Relaxed surfaces of CuBBe2S4 (P-42m)

Miller indices refer to the conventional cell with roughly a = 4.9 Å, c = 4.7 Å. A slab's termination, or an adsorbate's site, needn't be the most stable one. Unless it was free, the lattice is the bulk crystal's, which may come from another functional.

A (110) slab (3 B, 6 Be, 3 Cu and 12 S atoms), relaxed in r2SCAN with the first 8 atoms held:
24
Lattice="4.735 0 0 0 6.9573 0 0 0 22.9796" pbc="T T F"
S 1.159 3.479 10.549
Be 2.367 1.739 10.692
Be 2.367 5.218 10.692
S 1.159 0 10.835
B 0 0 12.431
S 3.576 1.596 12.431
Cu 0 3.479 12.431
S 3.576 5.361 12.431
S 1.454 0 6.829
S 0.957 3.479 7.31
Be 2.049 1.726 7.619
Be 2.049 5.231 7.619
Cu 0.236 0 8.725
S 3.606 1.837 8.97
B 4.679 3.479 8.956
S 3.606 5.12 8.97
S 1.16 0 14.025
Be 2.381 1.701 14.209
Be 2.381 5.256 14.209
S 1.185 3.479 14.317
B 4.411 3.479 15.405
Cu 4.377 0 15.604
S 3.539 1.964 15.978
S 3.539 4.993 15.978

A (210) slab (10 B, 20 Be, 10 Cu and 40 S atoms), relaxed in r2SCAN:
80
Lattice="9.47 0 0 0 11.0004 0 0 0 25.1404" pbc="T T F"
S 2.114 1.345 7.008
S 8.437 0.503 7.271
B 0.735 0.228 7.534
S 5.695 6.001 7.733
S 0.977 6.098 7.724
Cu 0.145 2.175 8.224
Cu 3.914 1.558 8.331
S 6.146 9.371 8.325
S 1.428 9.774 8.547
Be 6.743 7.518 8.558
S 8.389 3.959 8.672
Be 1.664 7.772 8.652
S 3.719 3.94 8.797
Be 2.534 5.585 8.945
Be 7.294 10.887 9.038
B 5.21 5.052 9.128
B 9.368 5.463 9.203
Be 2.444 0.175 9.587
S 5.784 1.502 9.762
S 8.351 7.043 9.792
S 3.257 7.313 9.801
Cu 4.946 8.83 10.1
S 1.187 1.684 10.158
Be 7.221 3.206 10.235
Cu 0.136 8.88 10.19
Be 2.499 3.3 10.483
S 6.063 4.912 10.797
S 1.236 5.017 10.776
S 8.387 10.62 10.907
S 3.685 10.522 11.026
B 4.801 1.037 11.437
Be 7.194 6.612 11.466
Be 2.32 6.705 11.525
B 0.037 1.109 11.584
S 3.695 2.59 12.022
S 8.306 2.59 11.99
S 5.913 8.186 12.03
S 1.17 8.276 12.199
Be 7.154 9.879 12.468
Cu 0.042 4.353 12.588
Cu 4.777 4.447 12.552
Be 2.419 9.921 12.672
S 5.905 0.524 12.941
S 1.178 0.614 13.11
S 8.43 6.21 13.118
S 3.571 6.21 13.15
Be 7.055 2.095 13.615
B 4.772 7.692 13.556
Be 2.459 2.188 13.674
B 0.066 7.764 13.704
S 8.42 9.278 14.114
S 3.652 9.18 14.233
S 1.328 3.888 14.343
S 5.971 3.783 14.365
Be 7.234 5.501 14.657
Be 2.486 5.594 14.905
S 5.922 7.116 14.982
Cu 4.871 10.921 14.951
Cu 0.211 10.971 15.04
S 7.992 1.488 15.339
S 3.616 1.757 15.348
S 1.049 7.299 15.378
Be 7.179 8.626 15.553
B 4.633 3.338 15.937
B 0.475 3.749 16.012
Be 2.559 8.914 16.103
Be 7.269 3.216 16.195
S 8.454 4.86 16.344
Be 6.399 1.029 16.489
S 3.654 4.842 16.468
Be 2.008 1.283 16.582
S 6.162 10.027 16.593
Cu 8.649 7.242 16.809
S 1.411 10.429 16.815
Cu 4.88 6.626 16.916
S 5.712 2.703 17.416
S 0.96 2.799 17.407
B 5.47 8.572 17.606
S 3.702 8.298 17.87
S 6.849 7.455 18.132

A (101) slab (3 B, 6 Be, 3 Cu and 12 S atoms), relaxed in r2SCAN with the first 8 atoms held:
24
Lattice="4.9195 0 0 0 6.828 0 0 0 22.8091" pbc="T T F"
Be 2.46 1.381 10.534
S 1.331 3.178 10.482
B 2.46 4.795 10.534
S 1.331 6.412 10.586
Cu 0 3.023 12.239
S 3.589 4.785 12.151
Be 0 6.437 12.239
S 3.589 1.26 12.328
S 1.499 6.744 6.792
S 1.263 3.054 7.032
B 2.167 1.469 7.548
Be 2.126 4.908 7.548
Cu 0.181 6.525 8.638
S 3.616 1.448 8.729
Be 4.909 3.158 8.821
S 3.606 4.816 8.909
S 1.342 6.461 13.898
B 2.438 1.249 13.985
S 1.332 2.881 14.012
Be 2.512 4.675 14.075
Be 4.567 2.888 15.202
Cu 4.667 6.342 15.333
S 3.413 1.281 15.595
S 3.617 4.519 15.774

A (112) slab (6 B, 12 Be, 6 Cu and 24 S atoms), relaxed in r2SCAN with the first 20 atoms held:
48
Lattice="6.9573 0 0 0 8.4157 0 0 0 25.9041" pbc="T T F"
Be 1.739 2.558 10.984
Be 5.218 2.558 10.984
S 1.882 4.676 11.005
S 5.075 4.676 11.005
S 0 7.536 11.862
Cu 0 5.328 11.963
B 3.479 5.328 11.963
S 3.479 7.3 12.023
Be 1.739 8.098 12.942
Be 5.218 8.098 12.942
S 1.596 1.801 12.962
S 5.361 1.801 12.962
S 3.479 4.66 13.819
B 0 2.452 13.92
Cu 3.479 2.452 13.92
S 0 4.424 13.98
Be 1.739 5.222 14.899
Be 5.218 5.222 14.899
S 1.882 7.34 14.92
S 5.075 7.34 14.92
S 2.6 1.966 6.858
S 3.539 4.812 7.948
S 0.055 4.711 8.014
Cu 0.843 2.668 8.095
B 3.18 3.055 8.205
Be 2.517 0.631 8.294
S 5.46 7.53 8.936
Be 1.717 5.37 8.959
Be 5.352 5.415 9.016
S 1.524 7.511 9.034
S 3.453 2.032 9.855
Cu 3.558 8.028 9.93
S 6.949 1.727 9.958
B 6.904 8.16 10.012
S 6.941 1.704 15.681
B 3.477 8.011 15.92
S 3.498 1.597 16.006
Cu 0.008 7.766 16.089
Be 1.686 2.424 16.452
S 5.303 4.416 16.898
Be 5.361 2.255 17.005
S 1.594 4.421 16.956
B 6.881 5.26 17.39
Cu 3.458 5.403 17.51
S 3.483 7.561 17.745
S 0.077 6.831 18.209
Be 5.391 8.129 18.239
S 5.898 1.528 18.744

A (101) slab (6 B, 12 Be, 6 Cu and 24 S atoms), relaxed in r2SCAN:
48
Lattice="6.828 0 0 0 9.8391 0 0 0 24.4786" pbc="T T F"
S 6.755 8.258 6.785
S 3.054 8.593 7.067
B 1.5 7.707 7.556
Be 4.915 7.844 7.664
Cu 6.46 9.632 8.585
S 1.414 1.13 8.781
S 4.777 1.308 8.807
S 1.493 6.239 8.756
Be 3.111 0.093 8.902
S 4.801 6.338 9.038
Cu 6.557 5.067 9.112
Be 3.161 5.231 9.36
S 3.154 3.456 10.307
Be 1.336 2.262 10.407
B 4.82 2.314 10.403
S 6.414 3.475 10.533
S 3.182 8.498 10.586
S 6.394 8.512 10.596
Be 1.366 7.41 10.675
B 4.802 7.396 10.7
Cu 2.988 4.839 12.024
S 4.794 1.283 12.127
Be 6.428 4.877 12.217
S 4.769 6.186 12.194
S 1.276 1.267 12.285
Be 6.445 9.797 12.261
S 1.251 6.202 12.352
Cu 3.057 9.759 12.455
B 1.243 2.477 13.778
Be 4.68 2.49 13.803
S 2.863 3.579 13.893
S 6.48 3.593 13.882
S 6.459 8.394 13.946
B 1.225 7.234 14.076
Be 4.71 7.182 14.071
S 2.891 8.375 14.172
Be 2.885 0.311 15.118
Cu 6.316 0.148 15.367
S 1.244 1.419 15.44
Be 2.934 5.013 15.577
S 4.552 1.319 15.723
S 4.631 6.049 15.698
S 1.268 6.228 15.671
Cu 6.413 4.712 15.893
Be 1.13 2.924 16.815
B 4.546 2.788 16.922
S 2.991 3.674 17.411
S 6.118 3.338 17.694
